Relaxed crystal structures

Tm3YO6 (R-3), relaxed in PBE:
{"group": "R-3", "cell": {"a": 9.5, "c": 11.206}, "sites": [["Tm", "18f", 0.0386, 0.2652, 0.2098], ["Y", "3a", 0, 0, 0], ["Y", "3b", 0, 0, 0.5], ["O", "18f", 0.025, 0.2203, 0.4021], ["O", "18f", 0.1884, 0.1603, 0.132]]}

Tm3YO6 (R3), relaxed in PBE:
{"group": "R3", "cell": {"a": 5.723, "c": 15.024}, "sites": [["Y", "3a", 0, 0, 0.358], ["Tm", "3a", 0, 0, 0.1421], ["Tm", "3a", 0, 0, 0.6411], ["Tm", "3a", 0, 0, 0.8558], ["O", "9b", 0.2949, -0.0019, 0.2477], ["O", "9b", 0.7052, -0.0068, 0.7485]]}

YHfPO2 (P3m1), relaxed in PBE:
{"group": "P3m1", "cell": {"a": 3.715, "c": 6.437}, "sites": [["P", "1a", 0, 0, 0], ["Y", "1b", "1/3", "2/3", 0.2933], ["Hf", "1c", "2/3", "1/3", 0.7459], ["O", "1b", "1/3", "2/3", 0.658], ["O", "1c", "2/3", "1/3", 0.4144]]}

Tm2YScO6 (P-1), relaxed in PBE:
{"group": "P-1", "cell": {"a": 6.551, "b": 6.528, "c": 6.529, "alpha": 91.97, "beta": 91.91, "gamma": 91.92}, "sites": [["Sc", "1a", 0, 0, 0], ["Sc", "1h", 0.5, 0.5, 0.5], ["Y", "2i", 0.2474, 0.4316, 0.9388], ["Tm", "2i", 0.9388, 0.2469, 0.4326], ["Tm", "2i", 0.4312, 0.9407, 0.2477], ["O", "2i", 0.4304, 0.5907, 0.1936], ["O", "2i", 0.1914, 0.4306, 0.5821], ["O", "2i", 0.5872, 0.1913, 0.4292], ["O", "2i", 0.3087, 0.0902, 0.963], ["O", "2i", 0.9645, 0.3067, 0.0974], ["O", "2i", 0.0947, 0.9632, 0.3087]]}
